Relaxed structures: Fd-3m La2Hf2O7(110) on Ibam Ba2ZnSb2(110)

2 cells of La2Hf2O7(110) on 3 of Ba2ZnSb2(110), with [1-12] along [1-13]; the film is strained by +4.7% and −2.6% in the plane and −0.4% along its normal. The learned potential PET-MAD placed the film on the substrate, for up to three pairs of terminations. DFT then relaxed up to 6 Å on each side of the interface, with the rest of the substrate held and the rest of the film rigid, and the same atoms of each slab alone.

The interface (48 Ba, 40 Hf, 40 La, 140 O, 48 Sb and 24 Zn atoms), relaxed in r2SCAN+rVV10:
340
Lattice="-10.4526 -7.9499 0 10.4526 -7.9499 0 0 0 60.48" pbc="T T F"
Ba -0.002 -14.748 7.779
Ba -3.487 -6.798 7.779
Ba 3.482 -6.798 7.779
Sb -6.969 -6.818 8.339
Sb -0.001 -6.818 8.339
Sb 6.967 -6.818 8.339
Ba -3.485 -11.393 9.409
Ba 3.484 -11.392 9.409
Ba 0 -3.443 9.409
Sb -0.003 -12.063 9.751
Sb -3.487 -4.113 9.751
Sb 3.481 -4.113 9.751
Zn -1.806 -14.073 10.406
Zn 1.801 -14.074 10.406
Zn -5.291 -6.123 10.406
Zn -1.683 -6.124 10.406
Zn 1.678 -6.123 10.406
Zn 5.285 -6.124 10.406
Sb -3.486 -8.186 10.945
Sb 3.483 -8.186 10.945
Sb -0.001 -0.237 10.945
Ba -6.969 -8.884 11.311
Ba -0.001 -8.884 11.311
Ba 6.968 -8.884 11.311
Sb -6.969 -5.394 12.413
Sb -0.001 -5.394 12.413
Sb 6.967 -5.394 12.413
Ba 0 -13.296 13.132
Ba -3.484 -5.346 13.132
Ba 3.484 -5.346 13.132
Ba -3.484 -10.13 13.984
Ba 3.484 -10.13 13.984
Ba 0 -2.18 13.984
Sb -6.968 -10.095 14.741
Sb 0 -10.095 14.741
Sb 6.968 -10.095 14.741
Ba -6.968 -6.673 15.741
Ba 0 -6.673 15.741
Ba 6.968 -6.673 15.741
Sb 0 -15.254 16.16
Sb -3.484 -7.304 16.16
Sb 3.484 -7.304 16.16
Zn -5.226 -9.37 16.769
Zn -1.742 -9.37 16.769
Zn 1.742 -9.37 16.769
Zn 5.226 -9.37 16.769
Zn -1.742 -1.42 16.769
Zn 1.742 -1.42 16.769
Sb -3.484 -11.436 17.379
Sb 3.484 -11.436 17.379
Sb 0 -3.486 17.379
Ba 0 -12.068 17.797
Ba -3.484 -4.118 17.797
Ba 3.484 -4.118 17.797
Sb -6.968 -8.646 18.797
Sb 0 -8.645 18.797
Sb 6.968 -8.645 18.797
Ba -3.484 -8.611 19.555
Ba 3.484 -8.611 19.555
Ba 0 -0.661 19.555
Ba -6.968 -5.444 20.406
Ba 0 -5.444 20.406
Ba 6.968 -5.444 20.406
Sb 0 -13.36 21.163
Sb -3.484 -5.41 21.163
Sb 3.484 -5.41 21.163
Ba -6.968 -9.937 22.164
Ba 0 -9.937 22.164
Ba 6.968 -9.937 22.164
Sb -3.484 -10.569 22.582
Sb 3.484 -10.569 22.582
Sb 0 -2.619 22.582
Zn -1.742 -12.635 23.192
Zn 1.742 -12.635 23.192
Zn -5.226 -4.685 23.192
Zn -1.742 -4.685 23.192
Zn 1.742 -4.685 23.192
Zn 5.226 -4.685 23.192
Sb -6.968 -6.751 23.802
Sb 0 -6.751 23.802
Sb 6.968 -6.751 23.802
Ba 0 -15.333 24.22
Ba -3.484 -7.383 24.22
Ba 3.484 -7.383 24.22
Sb 0 -11.91 25.22
Sb -3.484 -3.96 25.22
Sb 3.484 -3.96 25.22
Ba -3.484 -11.876 25.977
Ba 3.484 -11.876 25.977
Ba 0 -3.926 25.977
Ba -6.968 -8.709 26.829
Ba 0 -8.709 26.829
Ba 6.968 -8.709 26.829
Sb 3.462 -8.598 27.532
Sb 0.025 -0.68 27.536
Sb -3.439 -8.742 27.683
Ba -3.423 -5.392 28.471
Ba 3.453 -5.215 28.575
Ba 0.058 -13.237 28.71
Sb -0.017 -5.823 28.871
Sb 6.986 -5.891 28.992
Sb -6.836 -5.852 29.119
Zn 5.203 -7.896 29.532
Zn 8.745 -7.964 29.586
Zn -1.534 -8.036 29.75
Zn 1.555 -7.929 29.68
Zn -5.235 -7.904 29.946
Zn -8.45 -7.794 30.02
Sb 6.963 -10.02 30.229
Ba 3.499 -10.629 30.338
Sb -6.952 -10.017 30.274
Sb 0.115 -10.09 30.396
Ba 0.067 -2.569 30.364
Ba -3.437 -10.705 30.561
Sb 3.352 -7.167 31.476
Sb -0.114 -15.279 31.686
Sb -3.218 -7.603 31.756
Ba 6.915 -7.075 32.241
Ba -0.121 -5.961 32.324
Ba -4.414 -4.681 32.435
O 3.815 -11.526 32.975
La -7.606 -8.818 33.419
O -6.254 -6.633 33.419
Hf 3.314 -4.816 33.526
La 2.059 -9.475 33.566
O 5.087 -5.747 33.587
O -6.396 -10.994 33.701
O 1.298 -3.955 33.662
Hf 2.794 -13.119 33.755
O 0.84 -7.523 33.843
O 1.28 -11.664 34.083
O -8.817 -6.801 34.144
O 3.748 -9.171 35.324
La -4.847 -7.211 35.338
O -3.871 -4.998 35.26
O 1.026 -1.336 35.305
O 3.113 -5.447 35.407
Hf 0.411 -3.349 35.436
O 3.517 -12.921 35.547
La -4.871 -11.027 35.523
O -3.41 -9.183 35.491
O 6.74 -9.118 35.498
O -6.359 -8.95 35.455
La 5.205 -7.11 35.537
O -0.412 -5.315 35.515
Hf 0.329 -15.213 35.565
La 5.287 -11.024 35.631
O -0.499 -13.322 35.688
O 0.798 -9.363 35.736
Hf 0.291 -7.249 35.725
Hf 0.202 -11.395 35.77
O 6.465 -5.177 35.842
O -1.238 -2.87 36.559
O 9.296 -7.736 36.891
O -1.299 -10.924 37.024
O -1.205 -7.547 36.985
O -8.936 -6.964 37.102
La -2.385 -5.129 37.067
O 1.487 -3.56 37.05
O 1.445 -11.604 37.232
Hf 7.917 -9.237 37.175
O 1.532 -6.995 37.218
La -2.401 -13.399 37.279
Hf -2.51 -9.178 37.301
La 2.75 -9.252 37.407
La -7.561 -9.182 37.353
Hf 2.799 -5.221 37.416
Hf 2.841 -13.226 37.469
O 4.097 -3.657 37.64
O -3.724 -7.533 37.707
O -6.34 -6.819 37.688
O 4.108 -6.773 37.708
O -3.737 -2.943 37.68
O 4.049 -11.556 37.754
O -3.826 -10.637 37.798
O 6.749 -7.609 37.773
O 4.564 -9.207 39.24
O -1.178 -5.194 39.167
O -1.642 -1.346 39.194
O 1.432 -1.282 39.247
La 0.141 -15.224 39.305
O 1.92 -13.253 39.28
O -1.099 -13.231 39.299
Hf -5.059 -11.226 39.266
La 0.063 -11.178 39.331
Hf 5.412 -11.225 39.288
O -5.931 -9.207 39.26
O -1.592 -9.193 39.255
O 1.384 -9.215 39.303
Hf -5.037 -7.212 39.255
La 0.081 -7.234 39.312
Hf 5.41 -7.222 39.269
O -4.315 -5.231 39.327
O 1.887 -5.203 39.257
O 6.185 -5.236 39.301
La 0.127 -3.235 39.302
O 4.062 -11.575 40.813
O -3.756 -10.839 40.812
O -3.763 -7.6 40.818
O 6.69 -7.6 40.818
O -6.388 -6.861 40.813
O 4.064 -6.861 40.813
O 4.062 -3.625 40.813
O -3.756 -2.889 40.812
La -2.462 -13.193 41.147
Hf 2.766 -13.192 41.148
La -7.686 -9.218 41.148
La 2.766 -9.218 41.148
La -2.462 -5.244 41.147
Hf 2.766 -5.242 41.148
Hf -2.461 -9.217 41.151
Hf 7.992 -9.217 41.151
O 1.467 -11.573 41.482
O -1.16 -10.833 41.485
O -1.166 -7.597 41.487
O 9.286 -7.597 41.487
O -8.983 -6.865 41.484
O 1.469 -6.865 41.484
O 1.466 -3.623 41.482
O -1.16 -2.883 41.485
Hf 0.154 -15.178 43.039
O -0.668 -13.193 43.039
La -5.073 -11.205 43.039
Hf 0.152 -11.207 43.039
La 5.379 -11.205 43.039
O -6.349 -9.218 43.039
O -3.313 -9.226 43.039
O 0.976 -9.217 43.041
O 4.104 -9.218 43.039
O 7.14 -9.226 43.039
La -5.076 -7.23 43.039
Hf 0.154 -7.229 43.039
La 5.377 -7.23 43.039
O -6.839 -5.24 43.04
O -3.8 -5.243 43.039
O -0.668 -5.243 43.039
O 3.613 -5.24 43.04
O 6.653 -5.243 43.039
Hf 0.152 -3.257 43.039
O 0.976 -1.267 43.041
O 1.463 -11.575 44.598
O -1.162 -10.836 44.594
O -1.164 -7.6 44.593
O 9.288 -7.6 44.593
O -8.982 -6.864 44.593
O 1.47 -6.864 44.593
O 1.463 -3.625 44.598
O -1.162 -2.886 44.594
La -2.46 -13.193 44.928
Hf 2.765 -13.192 44.931
La -7.689 -9.219 44.928
Hf -2.46 -9.217 44.929
La 2.764 -9.218 44.928
Hf 7.992 -9.217 44.929
La -2.46 -5.243 44.928
Hf 2.765 -5.242 44.931
O 4.06 -11.572 45.267
O -3.757 -10.84 45.265
O -3.76 -7.598 45.263
O 6.693 -7.598 45.263
O -6.386 -6.858 45.266
O 4.067 -6.858 45.266
O 4.06 -3.622 45.267
O -3.757 -2.89 45.265
La 0.153 -15.18 46.82
O -1.123 -13.193 46.82
O 1.914 -13.201 46.82
Hf -5.073 -11.204 46.82
La 0.151 -11.205 46.82
Hf 5.38 -11.203 46.82
O -5.894 -9.218 46.82
O -1.613 -9.215 46.821
O 1.427 -9.218 46.82
O 4.558 -9.218 46.82
Hf -5.074 -7.232 46.82
La 0.153 -7.23 46.82
Hf 5.379 -7.232 46.82
O 1.914 -5.251 46.82
O -4.25 -5.242 46.822
O -1.123 -5.243 46.82
O 6.203 -5.242 46.822
La 0.151 -3.255 46.82
O -1.613 -1.266 46.821
O 1.427 -1.268 46.82
O -3.73 -10.854 48.326
O -3.76 -7.602 48.347
O 6.692 -7.602 48.347
O -3.73 -2.904 48.326
O 4.066 -11.562 48.371
O -6.395 -6.877 48.365
O 4.057 -6.877 48.365
O 4.066 -3.612 48.371
Hf 2.857 -13.192 48.617
Hf 2.857 -5.242 48.617
La -7.577 -9.234 48.661
La 2.875 -9.234 48.661
La -2.484 -13.142 48.838
Hf -2.54 -9.23 48.833
Hf 7.913 -9.23 48.833
La -2.484 -5.192 48.838
O 1.53 -11.503 48.975
O -8.939 -6.912 48.968
O 1.513 -6.912 48.968
O 1.53 -3.553 48.975
O -1.179 -10.792 49.21
O -1.204 -7.63 49.19
O 9.249 -7.63 49.19
O -1.179 -2.842 49.21
O -0.473 -13.173 50.415
O -0.473 -5.223 50.415
Hf 0.283 -15.067 50.46
O 3.511 -13.21 50.525
Hf 0.344 -11.279 50.504
Hf 0.283 -7.117 50.46
O -3.938 -5.252 50.528
O 3.511 -5.26 50.525
O 6.515 -5.252 50.528
Hf 0.344 -3.329 50.504
O -3.607 -9.222 50.584
O 6.846 -9.222 50.584
La -5.021 -7.273 50.637
La 5.431 -7.273 50.637
La -5.07 -11.201 50.743
La 5.382 -11.201 50.743
O -6.58 -9.205 50.696
O 0.864 -9.198 50.735
O 3.872 -9.205 50.696
O 0.864 -1.248 50.735
O 1.425 -11.713 52.142
O 1.425 -3.763 52.142
O 1.363 -14.8 52.163
O 1.363 -6.85 52.163
Hf 2.908 -13.171 52.353
Hf 2.908 -5.221 52.353
La -7.901 -8.891 52.472
La 2.551 -8.891 52.472
O -6.488 -7.031 52.63
O 3.965 -7.031 52.63
O 4.186 -11.692 52.69
O 4.186 -3.742 52.69

The strained slab of Fd-3m La2Hf2O7(110) alone (40 Hf, 40 La and 140 O atoms), relaxed in r2SCAN+rVV10:
220
Lattice="-10.4526 -7.9499 0 10.4526 -7.9499 0 0 0 33.6" pbc="T T F"
O 4.198 -3.768 7.141
O 4.167 -11.649 7.155
O -6.479 -7 7.207
O 3.981 -7.041 7.219
La -7.898 -8.883 7.364
La 2.57 -8.944 7.378
Hf 2.92 -13.148 7.498
Hf 2.923 -5.237 7.494
O 1.374 -14.775 7.675
O 1.44 -11.678 7.697
O 1.376 -6.859 7.668
O 1.454 -3.755 7.698
La -5.094 -11.22 9.096
La 5.372 -11.209 9.118
O -6.56 -9.204 9.131
O 0.917 -9.197 9.127
O 0.895 -1.238 9.094
O -3.611 -9.221 9.235
O 3.907 -9.214 9.155
O 6.857 -9.222 9.233
La -5.044 -7.25 9.204
La 5.41 -7.255 9.202
O 3.522 -13.191 9.323
O -3.907 -5.251 9.267
O 3.519 -5.259 9.323
O 6.543 -5.25 9.271
Hf 0.386 -3.319 9.339
Hf 0.317 -15.066 9.39
O -0.434 -13.169 9.436
Hf 0.377 -11.268 9.353
Hf 0.326 -7.122 9.386
O -0.423 -5.221 9.433
O -1.16 -10.775 10.598
O -1.181 -7.639 10.615
O 9.277 -7.636 10.633
O -1.154 -2.831 10.598
La -2.434 -13.136 10.947
O 1.558 -11.496 10.877
O -8.906 -6.918 10.876
O 1.544 -6.917 10.883
La -2.421 -5.19 10.938
O 1.566 -3.537 10.867
Hf -2.535 -9.225 10.954
Hf 7.925 -9.228 10.957
La -7.546 -9.234 11.2
La 2.896 -9.228 11.204
Hf 2.877 -13.187 11.261
Hf 2.877 -5.238 11.259
O 4.116 -11.577 11.473
O -3.676 -10.872 11.5
O -3.708 -7.58 11.479
O 6.744 -7.586 11.481
O -6.34 -6.853 11.472
O 4.111 -6.852 11.477
O 4.118 -3.627 11.468
O -3.679 -2.922 11.495
La 0.096 -15.212 13.038
O -1.121 -13.186 12.982
O 1.906 -13.187 13.034
Hf -4.996 -11.22 13.02
La 0.101 -11.165 13.042
Hf 5.457 -11.219 13.021
O -5.86 -9.218 13.004
O -1.605 -9.212 12.977
O 1.43 -9.212 13.024
O 4.591 -9.218 13.008
La 0.095 -7.261 13.04
Hf -4.995 -7.211 13.021
Hf 5.457 -7.215 13.021
O -1.122 -5.236 12.979
O 1.905 -5.231 13.034
La 0.103 -3.215 13.037
O -1.602 -1.268 12.978
O 1.437 -1.262 13.017
O -4.262 -5.242 13.061
O 6.192 -5.242 13.058
O 4.094 -11.571 14.568
O -3.724 -10.835 14.567
O -3.731 -7.597 14.573
O 6.722 -7.597 14.573
O -6.356 -6.857 14.568
O 4.097 -6.857 14.568
O 4.094 -3.621 14.568
O -3.724 -2.886 14.567
La -2.43 -13.19 14.902
Hf 2.798 -13.189 14.903
La -7.654 -9.214 14.903
Hf -2.429 -9.213 14.906
La 2.799 -9.214 14.903
Hf 8.024 -9.213 14.906
La -2.43 -5.24 14.902
Hf 2.798 -5.239 14.903
O 1.499 -11.569 15.237
O -1.127 -10.83 15.24
O -1.134 -7.593 15.242
O 9.319 -7.593 15.242
O -8.951 -6.861 15.239
O 1.502 -6.861 15.239
O 1.499 -3.619 15.237
O -1.127 -2.88 15.24
Hf 0.186 -15.175 16.794
O -0.636 -13.19 16.794
La -5.041 -11.202 16.794
Hf 0.185 -11.203 16.794
La 5.412 -11.202 16.794
O -6.317 -9.214 16.794
O -3.28 -9.222 16.795
O 1.009 -9.213 16.796
O 4.136 -9.214 16.794
O 7.172 -9.222 16.795
La -5.043 -7.226 16.794
Hf 0.186 -7.225 16.794
La 5.409 -7.226 16.794
O -6.807 -5.237 16.795
O -3.767 -5.24 16.794
O -0.636 -5.24 16.794
O 3.646 -5.237 16.795
O 6.685 -5.24 16.794
Hf 0.185 -3.253 16.794
O 1.009 -1.263 16.796
O -1.13 -10.832 18.349
O -1.132 -7.596 18.349
O 9.321 -7.596 18.349
O -8.95 -6.861 18.348
O 1.503 -6.861 18.348
O -1.129 -2.882 18.349
O 1.496 -11.572 18.354
O 1.496 -3.622 18.354
La -2.428 -13.189 18.683
Hf 2.798 -13.188 18.686
La -7.656 -9.215 18.683
Hf -2.428 -9.214 18.684
La 2.796 -9.215 18.683
Hf 8.024 -9.214 18.684
La -2.428 -5.239 18.683
Hf 2.798 -5.238 18.686
O 4.092 -11.568 19.023
O -3.725 -10.836 19.02
O -3.727 -7.594 19.018
O 6.725 -7.594 19.018
O -6.353 -6.855 19.021
O 4.099 -6.855 19.021
O 4.092 -3.618 19.023
O -3.724 -2.886 19.02
La 0.186 -15.176 20.575
O -1.09 -13.189 20.575
O 1.946 -13.197 20.575
Hf -5.04 -11.2 20.575
La 0.183 -11.201 20.575
Hf 5.412 -11.2 20.575
O -5.862 -9.215 20.575
O -1.581 -9.212 20.576
O 1.459 -9.215 20.575
O 4.591 -9.215 20.575
Hf -5.042 -7.228 20.575
La 0.186 -7.227 20.575
Hf 5.411 -7.228 20.575
O -4.218 -5.238 20.577
O -1.09 -5.239 20.575
O 1.946 -5.247 20.575
O 6.235 -5.238 20.577
La 0.183 -3.251 20.575
O -1.581 -1.262 20.576
O 1.459 -1.265 20.575
O 4.098 -11.558 22.126
O -3.698 -10.851 22.081
O -3.728 -7.598 22.102
O 6.725 -7.598 22.102
O -6.363 -6.873 22.12
O 4.09 -6.873 22.12
O 4.098 -3.608 22.126
O -3.698 -2.901 22.081
Hf 2.89 -13.189 22.372
La -7.545 -9.23 22.416
La 2.908 -9.23 22.416
Hf 2.89 -5.239 22.372
La -2.452 -13.139 22.593
Hf -2.507 -9.227 22.588
Hf 7.945 -9.227 22.588
La -2.452 -5.189 22.593
O 1.563 -11.5 22.73
O -8.907 -6.909 22.723
O 1.546 -6.908 22.723
O 1.563 -3.55 22.73
O -1.172 -7.627 22.945
O 9.281 -7.627 22.945
O -1.147 -10.788 22.965
O -1.147 -2.838 22.965
Hf 0.315 -15.063 24.215
O -0.441 -13.169 24.17
Hf 0.315 -7.113 24.215
O -0.441 -5.219 24.17
Hf 0.376 -11.276 24.259
O -3.574 -9.218 24.34
O 6.878 -9.218 24.34
O -6.909 -5.257 24.28
O 3.544 -5.257 24.28
O -3.905 -5.248 24.283
O 6.547 -5.248 24.283
Hf 0.376 -3.326 24.259
La -4.989 -7.269 24.392
La 5.464 -7.269 24.392
La -5.038 -11.197 24.498
La 5.415 -11.197 24.498
O -6.548 -9.201 24.451
O 0.897 -9.194 24.49
O 3.904 -9.201 24.451
O 0.897 -1.244 24.49
O 1.395 -14.796 25.918
O 1.458 -11.71 25.897
O 1.395 -6.846 25.918
O 1.458 -3.76 25.897
Hf 2.941 -13.167 26.108
Hf 2.94 -5.217 26.108
La -7.869 -8.887 26.227
La 2.584 -8.887 26.227
O 4.219 -11.688 26.445
O -6.455 -7.028 26.385
O 3.997 -7.028 26.385
O 4.219 -3.738 26.445
